Relaxed structures: I4/mmm Hf3Te2(001) on Im-3m Mo(100)

4 cells of Hf3Te2(001) on 5 of Mo(100), with [100] along [02-1]; the film is strained by −4.3% and −4.3% in the plane and +2.8% along its normal. The learned potential PET-MAD placed the film on the substrate, for up to three pairs of terminations. DFT then relaxed up to 6 Å on each side of the interface, with the rest of the substrate held and the rest of the film rigid, and the same atoms of each slab alone.

The interface (24 Hf, 40 Mo and 16 Te atoms), relaxed in r2SCAN+rVV10:
80
Lattice="3.1488 6.2976 0 -6.2976 3.1488 0 0 0 43.2" pbc="T T F"
Mo -1.565 1.579 7.277
Mo -4.713 4.728 7.277
Mo -1.565 4.728 7.277
Mo 1.584 4.728 7.277
Mo -1.565 7.877 7.277
Mo -6.295 3.149 8.629
Mo -3.146 3.149 8.629
Mo 0.003 3.149 8.629
Mo -3.146 6.298 8.629
Mo 0.003 6.298 8.629
Mo -1.572 1.576 10.289
Mo -4.721 4.724 10.289
Mo -1.572 4.724 10.289
Mo 1.577 4.724 10.289
Mo -1.572 7.873 10.289
Mo 0 0 11.822
Mo -3.149 3.149 11.822
Mo 0 3.149 11.822
Mo -3.149 6.298 11.822
Mo 0 6.298 11.822
Mo -1.571 1.577 13.443
Mo -4.724 4.723 13.448
Mo -1.579 4.721 13.443
Mo 1.577 4.72 13.443
Mo -1.577 7.876 13.443
Mo -3.148 3.145 14.944
Mo -0.002 3.155 14.944
Mo -3.145 6.3 14.943
Mo 0 6.299 14.9
Mo 3.143 6.297 14.943
Mo -1.561 1.565 16.588
Mo -4.724 4.725 16.589
Mo -1.59 4.736 16.588
Mo 1.563 4.71 16.588
Mo -1.564 7.888 16.588
Mo -0.001 6.299 17.866
Mo 0.021 3.123 18.038
Mo -6.27 3.176 18.038
Mo -3.177 3.18 18.037
Mo -3.178 6.276 18.038
Te -4.727 4.732 19.961
Te -1.58 3.161 20.361
Te -3.156 7.881 20.361
Te -0.007 6.311 20.512
Hf -0.745 0.815 21.762
Hf -3.959 2.421 21.763
Hf 0.797 3.901 21.763
Hf -2.414 5.505 21.765
Hf -1.581 3.159 23.507
Hf -4.729 4.735 23.493
Hf -0.005 6.31 23.524
Hf -3.155 7.884 23.507
Hf -0.793 0.799 25.26
Hf -3.942 2.373 25.26
Hf 0.781 3.948 25.26
Hf -2.368 5.522 25.26
Te -1.581 3.16 26.638
Te -4.73 4.735 26.638
Te -0.007 6.309 26.638
Te -3.155 7.883 26.638
Te -0.793 0.799 29.746
Te -3.942 2.373 29.746
Te 0.781 3.948 29.746
Te -2.367 5.522 29.746
Hf -1.579 3.161 31.128
Hf -4.728 4.735 31.128
Hf -0.005 6.31 31.128
Hf -3.153 7.884 31.128
Hf -0.79 0.798 32.879
Hf -3.939 2.372 32.879
Hf 0.784 3.947 32.879
Hf -2.365 5.521 32.879
Hf -1.579 3.159 34.607
Hf -4.728 4.734 34.607
Hf -0.005 6.308 34.607
Hf -3.154 7.883 34.607
Te -0.792 0.798 35.983
Te -3.94 2.372 35.983
Te 0.783 3.947 35.983
Te -2.366 5.521 35.983

The strained slab of I4/mmm Hf3Te2(001) alone (24 Hf and 16 Te atoms), relaxed in r2SCAN+rVV10:
40
Lattice="3.1488 6.2976 0 -6.2976 3.1488 0 0 0 28.8" pbc="T T F"
Te -1.582 3.17 6.591
Te -4.731 4.745 6.591
Te -0.008 6.319 6.591
Te -3.157 7.893 6.591
Hf -0.795 0.809 8.009
Hf -3.944 2.383 8.009
Hf 0.779 3.958 8.009
Hf -2.37 5.532 8.009
Hf -1.582 3.17 9.727
Hf -4.731 4.745 9.727
Hf -0.008 6.319 9.727
Hf -3.157 7.893 9.727
Hf -0.795 0.808 11.467
Hf -3.944 2.383 11.467
Hf 0.779 3.957 11.467
Hf -2.37 5.532 11.467
Te -1.583 3.17 12.846
Te -4.732 4.744 12.846
Te -0.009 6.319 12.846
Te -3.158 7.893 12.846
Te -0.795 0.808 15.954
Te -3.944 2.383 15.954
Te 0.779 3.957 15.954
Te -2.37 5.532 15.954
Hf -1.581 3.17 17.335
Hf -4.73 4.745 17.335
Hf -0.007 6.319 17.335
Hf -3.156 7.893 17.335
Hf -0.793 0.807 19.087
Hf -3.942 2.382 19.087
Hf 0.782 3.956 19.087
Hf -2.367 5.531 19.087
Hf -1.582 3.169 20.815
Hf -4.731 4.743 20.815
Hf -0.007 6.318 20.815
Hf -3.156 7.892 20.815
Te -0.794 0.808 22.191
Te -3.943 2.382 22.191
Te 0.78 3.956 22.191
Te -2.368 5.531 22.191
